Relaxed structures: Ru6Al5P

One point defect at a time was put into Ru6Al5P: Al vacancy (site 1 of 3); Al-on-Ru antisite (next to 6 Al, 2 P and 6 Ru); Ru vacancy (next to 7 Al, 1 P and 6 Ru). The perfect cell has 24 atoms. Its lattice was held, and the atoms relaxed.

Ru6Al5P (Immm), relaxed in r2SCAN+D3(BJ)-ATM:
{"group": "Immm", "cell": {"a": 4.171, "b": 5.924, "c": 12.521}, "sites": [["Al", "2b", 0, 0.5, 0.5], ["Al", "4i", 0, 0, 0.1649], ["Al", "4j", 0, 0.5, 0.1774], ["P", "2c", 0, 0, 0.5], ["Ru", "4g", 0, 0.2676, 0], ["Ru", "8l", 0, 0.2423, 0.3397]]}

A neutral Al vacancy (site 1 of 3) in Ru6Al5P (Immm), 24-atom cell, relaxed in r2SCAN:
{"group": "C2/m", "cell": {"a": 7.264, "b": 12.555, "c": 7.264, "beta": 109.7}, "sites": [["Al", "2a", 0, 0, 0], ["Al", "4g", 0, 0.3238, 0], ["Al", "4h", 0, 0.1826, 0.5], ["Al", "8j", 0.2477, 0.166, 0.2515], ["P", "4i", 0.2498, 0, 0.7572], ["Ru", "4i", 0.1112, 0, 0.384], ["Ru", "4i", 0.1207, 0.5, 0.8861], ["Ru", "8j", 0.1277, 0.1625, 0.8713], ["Ru", "8j", 0.1279, 0.3482, 0.3726]]}

A neutral Al vacancy (site 1 of 3) in Ru6Al5P (Immm), 24-atom cell, relaxed in PBEsol:
{"group": "C2/m", "cell": {"a": 7.25, "b": 12.522, "c": 7.25, "beta": 109.78}, "sites": [["Al", "2a", 0, 0, 0], ["Al", "4g", 0, 0.3238, 0], ["Al", "4h", 0, 0.1819, 0.5], ["Al", "8j", 0.2481, 0.1658, 0.2521], ["P", "4i", 0.2494, 0, 0.756], ["Ru", "4i", 0.1122, 0, 0.3845], ["Ru", "4i", 0.1196, 0.5, 0.8852], ["Ru", "8j", 0.1275, 0.3483, 0.3724], ["Ru", "8j", 0.1281, 0.1621, 0.8713]]}

A neutral Al vacancy (site 1 of 3) in Ru6Al5P (Immm), 24-atom cell, relaxed in r2SCAN+D3(BJ)-ATM:
{"group": "C2/m", "cell": {"a": 7.245, "b": 12.521, "c": 7.245, "beta": 109.7}, "sites": [["Al", "2a", 0, 0, 0], ["Al", "4g", 0, 0.324, 0], ["Al", "4h", 0, 0.1823, 0.5], ["Al", "8j", 0.2475, 0.1662, 0.2514], ["P", "4i", 0.2496, 0, 0.7571], ["Ru", "4i", 0.1121, 0, 0.3841], ["Ru", "4i", 0.1206, 0.5, 0.8854], ["Ru", "8j", 0.1276, 0.3482, 0.3728], ["Ru", "8j", 0.1278, 0.1625, 0.8714]]}

A neutral Al-on-Ru antisite (next to 6 Al, 2 P and 6 Ru) in Ru6Al5P (Immm), 24-atom cell, relaxed in r2SCAN:
24
Lattice="2.0909 -2.9697 6.2775 -2.0909 2.9697 6.2775 -4.1817 -5.9393 0" pbc="T T T"
Ru -2.165 -4.387 1.914
Ru -2.099 -1.516 2.043
Al 0.001 -0.079 2.188
Al -2.087 -5.874 3.957
Al -2.095 0.01 4.061
Al -2.091 -2.96 4.214
Ru -4.174 -4.499 4.26
Ru 0.075 -1.449 4.364
Al -2.096 -7.416 6.277
Ru -2.081 -4.815 6.277
Al -0.163 -3.061 6.277
Al -4.023 -3.04 6.277
Ru -2.088 -1.335 6.277
P -3.992 0.138 6.277
P -0.185 0.128 6.277
Ru -2.098 1.516 6.277
Ru 0.075 -1.449 8.191
Ru -4.174 -4.499 8.295
Al -2.091 -2.96 8.341
Al -2.095 0.01 8.494
Al -2.087 -5.874 8.598
Al 0.001 -0.079 10.367
Ru -2.099 -1.516 10.512
Ru -2.165 -4.387 10.641

A neutral Al-on-Ru antisite (next to 6 Al, 2 P and 6 Ru) in Ru6Al5P (Immm), 24-atom cell, relaxed in PBEsol:
24
Lattice="2.0851 -2.9655 6.2609 -2.0851 2.9655 6.2609 -4.1702 -5.9311 0" pbc="T T T"
Ru -2.159 -4.378 1.908
Ru -2.094 -1.514 2.033
Al 0 -0.079 2.178
Al -2.082 -5.867 3.949
Al -2.089 0.009 4.052
Ru -4.162 -4.493 4.249
Al -2.085 -2.954 4.203
Ru 0.074 -1.446 4.353
Al -2.089 -7.399 6.261
Ru -2.078 -4.807 6.261
Al -0.161 -3.052 6.261
Al -4.014 -3.032 6.261
Ru -2.082 -1.331 6.261
P -3.99 0.129 6.261
P -0.175 0.119 6.261
Ru -2.091 1.506 6.261
Ru 0.074 -1.446 8.169
Ru -4.162 -4.493 8.273
Al -2.085 -2.954 8.319
Al -2.089 0.009 8.47
Al -2.082 -5.867 8.572
Al 0 -0.079 10.344
Ru -2.094 -1.514 10.489
Ru -2.159 -4.378 10.614

A neutral Al-on-Ru antisite (next to 6 Al, 2 P and 6 Ru) in Ru6Al5P (Immm), 24-atom cell, relaxed in r2SCAN+D3(BJ)-ATM:
24
Lattice="2.0856 -2.9619 6.2607 -2.0856 2.9619 6.2607 -4.1711 -5.9239 0" pbc="T T T"
Ru -2.16 -4.375 1.909
Ru -2.093 -1.512 2.04
Al 0.001 -0.078 2.181
Al -2.082 -5.859 3.949
Al -2.09 0.01 4.053
Ru -4.164 -4.487 4.247
Al -2.086 -2.953 4.203
Ru 0.075 -1.445 4.352
Al -2.091 -7.395 6.261
Ru -2.075 -4.794 6.261
Al -0.158 -3.053 6.261
Al -4.017 -3.032 6.261
Ru -2.083 -1.337 6.261
P -3.986 0.135 6.261
P -0.181 0.125 6.261
Ru -2.093 1.51 6.261
Ru 0.075 -1.445 8.17
Ru -4.164 -4.487 8.274
Al -2.086 -2.953 8.318
Al -2.09 0.01 8.469
Al -2.082 -5.859 8.573
Al 0.001 -0.078 10.341
Ru -2.093 -1.512 10.481
Ru -2.16 -4.375 10.612

A neutral Ru vacancy (next to 7 Al, 1 P and 6 Ru) in Ru6Al5P (Immm), 24-atom cell, relaxed in r2SCAN:
23
Lattice="2.0909 -2.9697 6.2775 -2.0909 2.9697 6.2775 -4.1817 -5.9393 0" pbc="T T T"
Ru -2.081 -4.414 2.036
Ru -2.086 -1.529 1.984
Al 0.007 -0.013 2.023
Al -2.079 -5.927 4.061
Al -2.109 -0.011 4.058
Al -2.077 -2.946 4.198
Ru -0.008 -1.339 4.285
Ru -2.155 -4.55 6.246
Ru -2.008 1.381 6.23
Ru -2.068 -7.323 6.28
Al -4.181 -2.98 6.263
Al 0.002 -2.957 6.265
Ru -2.122 -1.389 6.268
P -4.187 -0.031 6.264
P 0.01 -0.064 6.4
Ru -4.185 -4.497 8.316
Al -2.099 -2.985 8.336
Ru -0.014 -1.462 8.314
Al -2.093 -5.962 8.51
Al -2.092 0.022 8.503
Al -4.199 -5.912 10.485
Ru -2.087 -4.42 10.511
Ru -2.087 -1.522 10.557

A neutral Ru vacancy (next to 7 Al, 1 P and 6 Ru) in Ru6Al5P (Immm), 24-atom cell, relaxed in PBEsol:
23
Lattice="2.0851 -2.9655 6.2609 -2.0851 2.9655 6.2609 -4.1702 -5.9311 0" pbc="T T T"
Al -4.165 -5.93 2.041
Ru -2.065 -4.405 1.991
Ru -2.087 -1.522 2.01
Al -2.106 -5.893 4.046
Al -2.066 0.025 4.051
Al -2.091 -2.965 4.188
Ru -0.001 -1.364 4.277
Al -4.168 -3.007 6.203
Ru -2.106 -1.39 6.233
Ru -2.039 1.367 6.243
Ru -2.069 -7.316 6.262
Ru -2.119 -4.568 6.257
Al 0.003 -2.963 6.256
P 0.005 -0.046 6.348
Ru -4.169 -4.487 8.28
Al -2.092 -2.975 8.315
Ru -0.023 -1.449 8.272
Al -2.086 -5.977 8.527
Al -2.087 0.022 8.483
Al -4.168 -5.917 10.457
Ru -2.084 -4.386 10.493
Ru -2.084 -1.517 10.525
P -2.089 -2.979 12.509

A neutral Ru vacancy (next to 7 Al, 1 P and 6 Ru) in Ru6Al5P (Immm), 24-atom cell, relaxed in r2SCAN+D3(BJ)-ATM:
23
Lattice="2.0856 -2.9619 6.2607 -2.0856 2.9619 6.2607 -4.1711 -5.9239 0" pbc="T T T"
Ru -2.078 -4.404 2.034
Ru -2.081 -1.526 1.976
Al 0.007 -0.013 2.018
Al -2.103 -0.011 4.049
Al -2.074 -5.912 4.052
Al -2.072 -2.938 4.186
Ru -0.008 -1.336 4.271
Ru -2.154 -4.535 6.226
Al -4.17 -2.971 6.247
Al 0.002 -2.949 6.248
P -4.175 -0.031 6.248
Ru -1.999 1.38 6.21
Ru -2.063 -7.304 6.263
Ru -2.116 -1.386 6.253
P 0.008 -0.062 6.382
Ru -4.175 -4.486 8.296
Al -2.094 -2.977 8.314
Ru -0.012 -1.46 8.295
Al -2.088 -5.946 8.485
Al -2.087 0.021 8.478
Al -4.188 -5.897 10.456
Ru -2.081 -4.411 10.482
Ru -2.082 -1.519 10.53
